Relaxed surfaces of BiTiNbO6 (Pna21)

Miller indices refer to the conventional cell with roughly a = 11.0 Å, b = 5.3 Å, c = 7.5 Å. A slab's termination, or an adsorbate's site, needn't be the most stable one. Unless it was free, the lattice is the bulk crystal's, which may come from another functional.

A (210) slab (12 Bi, 12 Nb, 72 O and 12 Ti atoms), relaxed in r2SCAN:
108
Lattice="7.5136 0 0 0 15.3723 0 0 0 25.8839" pbc="T T F"
O 5.641 7.489 7.386
O 1.902 3.488 7.524
O 7.222 5.139 7.502
O 4.069 5.206 7.496
O 1.883 6.888 7.815
Bi 5.63 10.178 7.927
Nb 7.428 6.928 7.972
Ti 3.826 6.997 7.998
Ti 0.183 3.405 8.215
Nb 3.686 3.498 8.237
O 5.65 2.99 8.311
O 3.495 1.504 8.432
O 3.586 8.962 8.449
O 7.04 11.863 8.361
O 0.308 1.525 8.464
O 0.173 8.983 8.466
O 4.287 11.845 8.45
Bi 1.928 0.037 8.995
Bi 5.675 0.905 9.283
O 1.908 12.803 9.738
O 4.019 6.834 9.798
O 7.235 6.805 9.813
O 0.494 3.958 9.927
O 3.33 3.982 9.974
O 5.64 9.379 9.987
Nb 0.039 12.502 9.973
Ti 3.846 12.528 9.985
O 4.036 14.469 9.955
O 7.255 14.461 9.971
Ti 0.067 9.024 10.304
Nb 3.65 9.022 10.368
Bi 1.913 5.952 10.66
O 1.861 8.275 10.682
O 0.448 10.705 10.823
O 3.315 10.754 10.846
O 5.651 12.259 10.782
O 1.883 0.12 11.205
O 7.008 1.503 11.187
O 4.28 1.552 11.192
O 5.64 3.917 11.416
Bi 5.642 6.372 11.646
Ti 3.856 3.234 11.726
Nb 7.443 3.24 11.665
Ti 0.096 15.015 11.937
Nb 3.766 15.056 11.98
O 1.899 2.917 12.066
O 4.231 8.283 12.186
O 7.047 8.255 12.17
O 0.328 13.201 12.176
O 3.455 13.197 12.201
O 0.331 5.364 12.262
O 3.453 5.374 12.258
O 5.66 14.793 12.309
Bi 1.925 11.487 12.891
Bi 5.682 12.44 12.993
O 4.088 3.192 13.622
O 7.209 3.182 13.625
O 1.904 9.135 13.575
O 0.474 0.272 13.698
O 3.291 0.3 13.714
O 4.085 10.727 13.708
O 7.211 10.731 13.683
O 5.656 5.638 13.818
Nb 0.009 8.872 13.904
Ti 3.853 8.913 13.947
Bi 1.885 2.183 14.238
Ti 0.099 5.321 14.158
Nb 3.686 5.316 14.219
O 1.883 4.638 14.468
O 0.523 7.004 14.692
O 3.251 7.052 14.697
O 5.64 8.435 14.679
O 7.072 13.174 15.038
O 1.894 11.669 15.102
O 4.205 13.222 15.061
O 5.618 0.281 15.202
Bi 5.669 2.604 15.224
Nb 7.407 14.906 15.516
Ti 3.824 14.903 15.58
O 7.086 4.574 15.91
O 0.279 9.458 15.928
O 3.498 9.467 15.913
Ti 0.089 11.4 15.899
Nb 3.796 11.426 15.911
O 1.883 14.548 15.897
O 4.251 4.597 15.957
O 0.263 1.722 16.086
O 3.478 1.75 16.07
O 5.665 11.125 16.146
Bi 1.918 7.65 16.6
Bi 5.685 8.518 16.889
O 4.065 7.031 17.419
O 0.53 12.083 17.434
O 3.929 14.945 17.418
O 7.343 14.966 17.435
O 7.252 7.052 17.452
O 3.283 12.065 17.523
Nb 7.443 5.057 17.647
O 1.893 5.565 17.573
Ti 3.94 5.15 17.669
Ti 0.069 1.559 17.886
Nb 3.671 1.628 17.912
Bi 1.873 13.75 17.957
O 5.64 1.667 18.069
O 0.312 3.349 18.388
O 3.466 3.417 18.382
O 5.659 5.067 18.36
O 1.884 1.067 18.498

A (110) slab (12 Bi, 12 Nb, 72 O and 12 Ti atoms), relaxed in r2SCAN:
108
Lattice="7.5136 0 0 0 12.2895 0 0 0 29.0261" pbc="T T F"
Bi 1.922 4.461 7.702
O 7.003 1.217 7.803
O 4.281 1.213 7.92
Bi 5.599 11.729 7.864
O 5.641 9.076 8.164
O 3.97 4.174 8.53
O 7.367 4.162 8.511
O 1.913 2.578 8.661
O 1.884 8.598 8.664
O 0.181 10.81 8.721
O 3.591 10.787 8.722
Nb 7.417 8.734 8.906
Ti 3.777 8.839 8.909
O 4.114 6.96 9.022
O 7.198 6.893 9.067
Ti 3.847 2.32 9.178
Nb 7.429 2.291 9.18
O 1.902 5.466 9.542
O 5.644 2.352 9.96
O 5.642 11.67 10.039
Nb 3.899 5.487 10.131
Ti 0.057 5.361 10.169
O 0.502 0.894 10.451
O 3.272 0.943 10.498
Ti 0.074 11.388 10.467
Nb 3.626 11.406 10.586
O 5.7 5.195 10.712
O 3.982 9.183 10.671
O 7.234 9.178 10.688
O 0.318 3.619 11
O 3.513 3.621 11.047
O 1.858 10.827 11.008
O 0.502 6.397 11.741
O 3.326 6.427 11.747
Bi 1.94 8.407 11.852
Bi 1.955 2.36 12.112
Bi 5.62 3.227 12.071
O 7.058 11.243 12.431
O 4.235 11.273 12.464
Bi 5.671 9.181 12.641
O 5.635 6.846 13.178
O 4.075 1.813 13.275
O 7.23 1.813 13.319
O 0.318 8.478 13.513
O 3.457 8.474 13.5
O 1.906 0.18 13.558
Ti 3.827 6.28 13.63
Nb 7.446 6.266 13.592
O 4.2 4.523 13.781
O 7.09 4.485 13.809
Nb 0.05 0.007 13.901
Ti 3.898 0.075 13.98
O 1.9 6.133 14.118
O 1.884 3.136 14.343
O 5.641 12.191 14.683
O 5.657 9.195 14.908
Ti 0.141 2.963 15.046
Nb 3.807 3.031 15.125
O 0.443 10.804 15.245
O 3.333 10.842 15.217
Ti 0.07 9.047 15.396
Nb 3.689 9.062 15.434
O 5.663 2.858 15.468
O 4.075 6.849 15.513
O 7.214 6.853 15.526
O 3.473 1.225 15.707
O 0.318 1.225 15.751
O 1.878 8.482 15.848
Bi 1.915 6.147 16.385
O 0.479 4.055 16.562
O 3.301 4.084 16.595
Bi 5.712 0.678 16.914
Bi 1.863 12.1 16.956
Bi 5.697 6.921 17.174
O 4.258 8.93 17.286
O 7.082 8.9 17.279
O 5.614 4.501 18.018
O 4.075 11.709 18.026
O 7.27 11.707 17.979
O 3.477 6.149 18.339
O 1.943 10.133 18.314
Nb 7.383 3.921 18.44
O 0.225 6.144 18.356
O 7.029 2.095 18.528
O 4.258 2.143 18.575
Ti 3.831 3.94 18.559
Nb 0.142 9.841 18.895
Ti 3.813 9.966 18.857
O 1.886 3.657 18.987
O 1.887 0.686 19.066
O 5.659 9.861 19.484
Ti 0.09 0.718 19.848
Nb 3.672 0.747 19.846
O 0.357 8.367 20.004
O 3.441 8.435 19.96
Ti 0.02 6.488 20.117
Nb 3.66 6.594 20.12
O 3.938 4.517 20.305
O 7.348 4.54 20.304
O 5.67 0.46 20.365
O 5.641 6.729 20.362
O 0.213 11.153 20.496
O 3.611 11.165 20.515
O 1.884 6.251 20.862
O 0.524 1.825 21.106
O 3.247 1.821 21.223
Bi 1.843 3.599 21.162
Bi 5.679 10.867 21.324

A (001) slab (8 Bi, 8 Nb, 48 O and 8 Ti atoms), relaxed in r2SCAN with the first 28 atoms held:
72
Lattice="5.3315 0 0 0 11.0728 0 0 0 28.3978" pbc="T T F"
O 3.894 5.244 11.326
O 4.104 10.781 11.326
Nb 2.467 3.892 11.572
Nb 0.199 9.428 11.572
Ti 5.159 1.547 11.665
Ti 2.838 7.083 11.665
O 1.247 0.295 11.871
O 1.419 5.831 11.871
O 0.688 3.15 12.041
O 1.978 8.686 12.041
O 4.466 1.332 13.466
O 2.95 3.952 13.486
Bi 5.03 5.101 13.494
O 3.531 6.868 13.466
O 5.047 9.488 13.486
Bi 2.967 10.638 13.494
O 0.71 3.205 14.904
O 1.955 8.742 14.904
O 1.228 0.292 15.083
O 1.438 5.828 15.083
Nb 5.132 1.645 15.328
Nb 2.865 7.181 15.328
Ti 2.493 3.989 15.422
Ti 0.172 9.526 15.422
O 3.913 5.241 15.627
O 4.085 10.778 15.627
O 3.353 2.387 15.798
O 4.644 7.923 15.798
O 1.113 3.265 7.183
O 1.553 8.801 7.183
O 0.104 0.307 7.396
O 3.439 2.373 7.356
O 2.562 5.844 7.396
O 4.558 7.91 7.356
Nb 5.174 2.194 7.957
Ti 2.685 4.113 7.978
Nb 2.823 7.73 7.957
Ti 5.313 9.65 7.978
O 4.404 4.108 8.769
O 3.594 9.645 8.769
O 1.802 4.262 9.644
O 0.864 9.798 9.644
O 0.195 1.659 9.732
O 2.471 7.195 9.732
Bi 2.533 0.208 9.806
Bi 0.133 5.745 9.806
O 3.356 2.346 11.109
O 4.642 7.883 11.109
O 0.268 1.578 17.195
O 1.865 4.21 17.2
O 2.398 7.114 17.195
O 0.8 9.746 17.2
Bi 2.306 0.45 17.297
Bi 0.36 5.986 17.297
O 3.332 2.279 18.637
O 4.666 7.816 18.637
O 3.987 5.205 18.87
O 4.01 10.742 18.87
Nb 2.396 3.816 19.153
Nb 0.27 9.352 19.153
Ti 5.066 1.501 19.308
Ti 2.932 7.038 19.308
O 1.24 0.249 19.368
O 1.426 5.786 19.368
O 0.645 3.139 19.609
O 2.021 8.675 19.609
O 4.427 1.26 20.944
O 3.036 3.926 20.906
Bi 4.854 5.084 20.871
O 3.57 6.796 20.944
O 4.961 9.462 20.906
Bi 3.144 10.62 20.871

A (010) slab (8 Bi, 8 Nb, 48 O and 8 Ti atoms), relaxed in r2SCAN:
72
Lattice="7.5136 0 0 0 11.0728 0 0 0 25.2711" pbc="T T F"
O 7.342 5.343 7.428
O 3.975 5.267 7.466
O 1.903 7.266 7.715
O 4.233 2.301 8.138
O 7.08 2.299 8.082
Ti 0.075 6.93 8.348
O 5.638 7.358 8.337
Nb 3.709 6.897 8.351
O 1.916 3.912 8.626
Nb 0.061 3.966 8.724
Bi 1.908 10.345 8.731
Bi 5.651 0.843 8.764
Ti 3.841 3.905 8.774
O 0.446 8.8 9.325
O 3.335 8.815 9.36
O 5.646 4.246 9.552
O 0.255 5.937 9.839
O 3.522 5.963 9.918
O 0.397 0.229 10.045
O 3.399 0.228 10.048
O 5.621 9.666 10.554
O 0.418 3.208 10.702
O 3.373 3.236 10.691
O 5.66 1.516 10.8
Bi 5.663 5.83 11.125
Ti 3.824 9.418 11.104
Nb 7.379 9.386 11.103
Ti 0.098 1.603 11.43
Nb 3.699 1.608 11.5
Bi 1.888 4.971 11.65
O 1.907 9.446 11.655
O 1.883 1.313 12.095
O 7.074 7.835 12.097
O 4.235 7.867 12.054
O 4.075 10.774 12.544
O 7.233 10.762 12.545
O 4.075 5.237 12.727
O 7.233 5.225 12.726
O 4.235 2.331 13.217
O 7.074 2.299 13.174
O 1.883 6.849 13.176
O 1.907 3.91 13.616
Bi 1.888 10.508 13.621
Ti 0.098 7.14 13.841
Nb 3.699 7.145 13.771
Bi 5.663 0.293 14.146
Ti 3.824 3.881 14.167
Nb 7.379 3.85 14.169
O 5.66 7.052 14.471
O 0.418 8.745 14.569
O 3.373 8.772 14.58
O 5.621 4.13 14.717
O 0.397 5.766 15.227
O 3.399 5.764 15.223
O 0.255 0.401 15.432
O 3.522 0.426 15.353
O 5.646 9.783 15.719
O 0.446 3.263 15.946
O 3.335 3.279 15.911
Bi 1.908 4.808 16.54
Bi 5.651 6.379 16.508
Ti 3.841 9.442 16.497
Nb 0.061 9.503 16.547
O 1.916 9.449 16.645
Ti 0.075 1.394 16.923
Nb 3.709 1.361 16.92
O 5.638 1.822 16.934
O 4.233 7.837 17.134
O 7.08 7.835 17.189
O 1.903 1.73 17.556
O 3.975 10.804 17.806
O 7.342 10.88 17.843

A (001) slab (16 Bi, 16 Nb, 96 O and 16 Ti atoms), relaxed in r2SCAN with the first 60 atoms held:
144
Lattice="10.663 0 0 0 11.0728 0 0 0 29.8351" pbc="T T F"
O 3.376 2.331 12.584
O 8.708 2.331 12.584
O 4.621 7.868 12.584
O 9.953 7.868 12.584
O 3.894 5.244 12.763
O 9.225 5.244 12.763
O 4.104 10.781 12.763
O 9.435 10.781 12.763
Nb 2.467 3.892 13.009
Nb 7.798 3.892 13.009
Nb 0.199 9.428 13.009
Nb 5.531 9.428 13.009
Ti 5.159 1.547 13.103
Ti 10.491 1.547 13.103
Ti 2.838 7.083 13.103
Ti 8.17 7.083 13.103
O 1.247 0.295 13.308
O 6.578 0.295 13.308
O 1.419 5.831 13.308
O 6.75 5.831 13.308
O 0.688 3.15 13.478
O 6.019 3.15 13.478
O 1.978 8.686 13.478
O 7.31 8.686 13.478
O 4.466 1.332 14.904
O 9.797 1.332 14.904
O 2.95 3.952 14.923
O 8.282 3.952 14.923
Bi 5.03 5.101 14.932
Bi 10.362 5.101 14.932
O 3.531 6.868 14.904
O 8.863 6.868 14.904
O 5.047 9.488 14.923
O 10.378 9.488 14.923
Bi 2.967 10.638 14.932
Bi 8.298 10.638 14.932
O 0.71 3.205 16.341
O 6.042 3.205 16.341
O 1.955 8.742 16.341
O 7.287 8.742 16.341
O 1.228 0.292 16.52
O 6.559 0.292 16.52
O 1.438 5.828 16.52
O 6.769 5.828 16.52
Nb 5.132 1.645 16.766
Nb 10.464 1.645 16.766
Nb 2.865 7.181 16.766
Nb 8.196 7.181 16.766
Ti 2.493 3.989 16.859
Ti 7.825 3.989 16.859
Ti 0.172 9.526 16.859
Ti 5.504 9.526 16.859
O 3.913 5.241 17.065
O 9.244 5.241 17.065
O 4.085 10.778 17.065
O 9.416 10.778 17.065
O 3.353 2.387 17.235
O 8.685 2.387 17.235
O 4.644 7.923 17.235
O 9.975 7.923 17.235
O 4.416 1.254 7.37
O 3.581 6.791 7.37
O 3.158 3.871 7.477
Bi 4.919 5.077 7.48
O 4.839 9.407 7.477
Bi 3.078 10.614 7.48
O 6.138 3.196 8.611
O 1.859 8.733 8.611
O 0.824 2.935 8.653
O 7.173 8.471 8.653
O 1.216 0.226 8.861
O 6.781 5.763 8.861
O 6.431 0.2 9.029
Nb 5.128 1.639 9.014
O 1.566 5.736 9.029
Nb 2.87 7.175 9.014
Ti 2.398 3.867 9.067
Ti 5.599 9.403 9.067
O 8.748 2.494 9.319
O 9.912 8.031 9.319
Nb 10.421 1.589 9.409
Ti 7.728 4.099 9.442
O 9.135 5.325 9.388
Nb 8.239 7.125 9.409
Ti 0.269 9.635 9.442
O 9.525 10.861 9.388
O 4.066 5.207 9.485
O 3.932 10.743 9.485
O 3.397 2.323 9.755
O 4.601 7.859 9.755
Bi 7.472 0.361 11.072
Bi 2.655 0.556 11.082
O 7.141 4.165 11.119
Bi 0.526 5.898 11.072
Bi 5.343 6.093 11.082
O 0.856 9.702 11.119
O 5.567 1.528 11.169
O 0.263 1.665 11.16
O 1.827 4.155 11.166
O 2.43 7.064 11.169
O 7.734 7.201 11.16
O 6.17 9.692 11.166
O 0.233 1.548 18.685
O 5.588 1.608 18.737
O 1.777 4.125 18.69
O 7.157 4.169 18.679
O 2.409 7.145 18.737
O 7.764 7.085 18.685
O 0.841 9.705 18.679
O 6.22 9.662 18.69
Bi 2.155 0.375 18.759
Bi 7.996 0.607 18.772
Bi 5.842 5.911 18.759
Bi 0.002 6.144 18.772
O 8.722 2.344 20.11
O 9.938 7.88 20.11
Nb 2.382 3.981 20.397
O 9.393 5.23 20.368
Nb 5.616 9.517 20.397
O 9.268 10.767 20.368
Ti 5.109 1.472 20.452
O 3.442 2.415 20.5
O 3.804 5.277 20.459
Ti 2.888 7.008 20.452
O 4.555 7.952 20.5
O 4.193 10.814 20.459
O 1.118 0.204 20.814
Nb 7.633 3.851 20.771
O 6.88 5.74 20.814
Nb 0.364 9.387 20.771
Ti 10.441 1.591 20.867
Ti 8.219 7.128 20.867
O 6.542 0.212 20.998
O 1.455 5.748 20.998
O 6.086 2.894 21.195
O 0.793 3.163 21.244
O 1.912 8.431 21.195
O 7.204 8.699 21.244
O 8.439 3.922 22.417
Bi 10.229 5.136 22.371
O 10.221 9.458 22.417
Bi 8.431 10.673 22.371
O 9.75 1.287 22.456
O 8.911 6.823 22.456
